Relaxed surfaces of Hf3B5SnNa (P-3m1)

Miller indices refer to the conventional cell with roughly a = 3.2 Å, c = 30.6 Å. A slab's termination, or an adsorbate's site, needn't be the most stable one. Unless it was free, the lattice is the bulk crystal's, which may come from another functional.

A (01-14) slab (40 B, 24 Hf, 8 Na and 8 Sn atoms), relaxed in r2SCAN:
80
Lattice="3.1757 0 0 0 32.5564 0 0 0 24.992" pbc="T T F"
Na 1.588 12.222 7.469
Sn 0 9.476 7.788
B 0 23.103 7.795
B 1.588 30.432 7.941
B 0 5.191 8.029
Hf 1.588 24.866 7.955
Hf 0 32.17 8.047
Hf 1.588 6.857 8.12
Na 1.588 16.302 8.211
B 0 26.638 8.328
B 1.588 1.435 8.389
Sn 0 19.133 8.782
Hf 1.588 21.771 8.91
B 0 1.885 9.046
B 1.588 27.081 8.993
Hf 0 29.047 9.188
Hf 1.588 3.85 9.291
B 0 23.588 9.469
B 1.588 30.957 9.579
B 0 5.78 9.665
B 1.588 23.893 10.291
Sn 1.588 10.631 10.431
B 0 31.292 10.396
B 1.588 6.14 10.464
Na 0 13.431 10.536
Hf 1.588 0.65 10.646
Hf 0 25.802 10.577
Hf 0 8.023 10.69
B 1.588 27.752 10.729
B 0 2.584 10.812
Na 0 17.114 11.37
Sn 1.588 19.942 11.521
B 0 28.078 11.578
B 1.588 2.912 11.662
Hf 0 22.597 11.704
Hf 1.588 29.99 11.829
Hf 0 4.839 11.915
B 1.588 24.481 12.013
B 0 31.925 12.083
B 1.588 6.806 12.15
B 0 24.821 12.842
B 1.588 32.258 12.909
B 0 7.146 12.979
Hf 1.588 26.788 13.077
Hf 0 1.637 13.163
Hf 1.588 9.03 13.288
B 0 28.715 13.33
B 1.588 3.549 13.414
Sn 0 11.685 13.471
Na 1.588 14.513 13.622
B 1.588 29.043 14.18
B 0 3.876 14.263
Hf 1.588 23.604 14.302
Hf 0 30.977 14.346
Hf 1.588 5.825 14.415
Na 1.588 18.196 14.456
B 0 25.487 14.528
B 1.588 0.335 14.596
Sn 0 20.996 14.561
B 0 7.734 14.701
B 1.588 25.847 15.327
B 0 0.67 15.413
B 1.588 8.039 15.523
Hf 0 27.777 15.701
Hf 1.588 2.58 15.804
B 1.588 29.742 15.946
B 0 4.546 15.999
Hf 0 9.856 16.082
Sn 1.588 12.494 16.21
B 0 30.192 16.603
B 1.588 4.989 16.664
Na 0 15.325 16.781
Hf 0 24.77 16.872
Hf 1.588 32.013 16.945
Hf 0 6.761 17.037
B 1.588 26.436 16.963
B 0 1.195 17.051
B 1.588 8.524 17.197
Sn 1.588 22.151 17.204
Na 0 19.405 17.523

A (01-13) slab (40 B, 24 Hf, 8 Na and 8 Sn atoms), relaxed in r2SCAN with the first 32 atoms held:
80
Lattice="3.1757 0 0 -1.5879 31.7329 0 0 0 25.6509" pbc="T T F"
Sn 1.588 12.363 10.831
B 1.588 4.533 11.041
Na 0 15.162 11.027
B 0 0.954 11.055
B 1.588 25.528 11.084
Hf 0 6.448 11.474
Hf 0 27.43 11.521
B 1.588 1.192 11.94
B 1.588 8.35 11.912
Na 0 18.717 11.968
B 1.588 29.345 11.955
Sn 1.588 21.515 12.164
Hf 0 3.092 12.378
Hf 0 24.153 12.403
B 1.588 5.008 12.811
B 0 8.6 12.794
B 0 29.585 12.84
B 1.588 25.993 12.857
Hf 1.588 10.441 13.247
Hf 1.588 31.501 13.273
Sn 0 13.078 13.487
B 1.588 1.669 13.711
B 0 5.248 13.696
Na 1.588 15.877 13.683
B 0 26.243 13.739
Hf 1.588 7.164 14.13
Hf 1.588 28.145 14.177
B 0 1.907 14.596
B 0 9.065 14.567
Na 1.588 19.432 14.624
B 0 30.061 14.61
Sn 0 22.23 14.82
B 1.588 3.71 7.841
Sn 0 11.445 7.861
Na 1.588 14.175 7.922
B 1.588 24.752 7.856
Hf 1.588 8.939 8.016
Hf 1.588 30.156 8.093
B 0 3.842 8.336
B 0 24.868 8.364
B 1.588 0.121 8.52
Na 1.588 18.029 8.75
Hf 1.588 5.785 8.895
Hf 1.588 26.78 8.933
B 0 0.447 9.274
B 0 7.635 9.304
Sn 0 20.822 9.331
B 0 28.681 9.327
Hf 1.588 2.333 9.716
Hf 1.588 23.414 9.702
B 0 4.29 10.158
B 1.588 7.888 10.164
B 0 25.284 10.201
B 1.588 28.909 10.192
Hf 0 9.721 10.576
Hf 0 30.776 10.687
Hf 1.588 3.817 14.964
Hf 1.588 24.873 15.074
B 0 5.684 15.458
B 1.588 9.31 15.45
B 0 26.706 15.487
B 1.588 30.303 15.493
Hf 1.588 0.528 15.935
Hf 0 11.179 15.949
B 1.588 5.912 16.324
Sn 1.588 13.771 16.319
B 1.588 26.959 16.347
B 0 2.413 16.377
Hf 0 7.813 16.717
Hf 0 28.808 16.756
Na 0 16.564 16.901
B 1.588 2.74 17.131
B 1.588 9.725 17.287
B 1.588 30.751 17.315
Hf 0 4.438 17.558
Hf 0 25.654 17.634
Na 0 20.418 17.728
B 0 9.841 17.795
Sn 1.588 23.148 17.79
B 0 30.883 17.81

A (10-14) slab (40 B, 24 Hf, 8 Na and 8 Sn atoms), relaxed in r2SCAN with the first 48 atoms held:
80
Lattice="3.1757 0 0 0 32.5564 0 0 0 29.9022" pbc="T T F"
B 1.588 1.087 11.806
Sn 0 9.185 11.791
Hf 1.588 28.148 11.781
B 0 26.202 12.056
B 0 0.778 12.669
Hf 0 6.227 12.677
Sn 0 17.795 12.934
B 1.588 25.893 12.919
Hf 1.588 31.388 12.944
B 1.588 4.344 12.975
Hf 0 23.948 13.195
B 0 29.459 13.226
Na 1.588 11.37 13.55
B 1.588 22.006 13.472
B 0 4.046 13.842
Na 0 14.681 13.764
Hf 1.588 2.103 14.119
B 1.588 29.149 14.088
B 0 21.707 14.339
B 0 0.158 14.394
Sn 1.588 8.256 14.379
Hf 0 27.219 14.369
Hf 1.588 19.824 14.637
B 1.588 25.273 14.645
Hf 1.588 5.297 15.265
B 1.588 32.405 15.257
Sn 1.588 16.866 15.523
B 0 24.964 15.508
Hf 0 30.459 15.533
B 0 3.414 15.563
Hf 1.588 23.018 15.783
B 1.588 28.53 15.814
Na 0 10.441 16.138
B 0 21.076 16.06
B 1.588 3.116 16.43
Na 1.588 13.751 16.353
Hf 0 1.174 16.707
B 0 28.219 16.677
B 1.588 20.778 16.927
Sn 0 7.326 16.968
Hf 1.588 26.29 16.958
B 1.588 31.785 16.983
Hf 0 18.895 17.225
B 0 24.344 17.233
B 0 31.476 17.846
Sn 0 15.937 18.111
B 1.588 24.035 18.096
Hf 1.588 29.53 18.121
Hf 0 7.647 7.322
B 1.588 6.109 7.927
Sn 1.588 9.892 8.567
B 0 5.762 8.673
Hf 1.588 3.845 8.999
B 0 2.073 9.345
B 1.588 1.664 10.045
Hf 1.588 7.126 10.093
Na 0 12.146 10.188
B 0 5.218 10.388
Hf 0 32.287 10.387
B 1.588 30.511 10.726
Na 1.588 15.839 10.91
B 1.588 4.933 11.243
B 0 30.069 11.426
Hf 0 3.019 11.582
Hf 0 22.103 18.32
B 0 27.61 18.476
B 1.588 20.189 18.659
Na 1.588 9.283 18.992
B 1.588 27.167 19.176
B 0 19.904 19.515
Hf 0 25.391 19.515
Na 0 12.976 19.714
Hf 1.588 17.995 19.809
B 1.588 23.458 19.858
B 0 23.049 20.557
Hf 1.588 21.277 20.903
B 0 19.36 21.229
Sn 1.588 15.23 21.335
B 1.588 19.013 21.975
Hf 0 17.475 22.58
